Relaxed structures: AuSn4 with Bi on 3 of 16 Sn sites

The cell and atoms relaxed within their starting symmetry. The learned potential PET-MAD chose the sites of any additives.

The crystal (Au4Bi3Sn13), relaxed in r2SCAN:
20
Lattice="6.9252 0.2656 -0.3653 3.6295 8.7051 -0.2666 2.7613 -1.099 8.7769" pbc="T T T"
Au 8.532 4.508 -0.452
Sn 2.533 1.594 0.025
Bi 8.1 7.161 0.934
Sn 4.083 4.236 1.365
Sn 5.101 7.154 1.566
Sn 6.686 1.34 2.309
Sn 7.678 4.217 2.435
Bi 3.705 1.354 2.91
Sn 9.211 6.855 3.815
Au 11.63 8.302 3.918
Au 10.017 4.135 4.066
Sn 5.57 5.316 4.36
Sn 7.934 2.271 5.233
Sn 3.57 -0.492 5.881
Sn 4.925 2.306 5.966
Sn 9.727 5.111 6.691
Sn 10.952 7.906 6.719
Bi 6.717 5.111 7.282
Sn 8.83 2.023 8.116
Au 2.869 -0.899 8.747
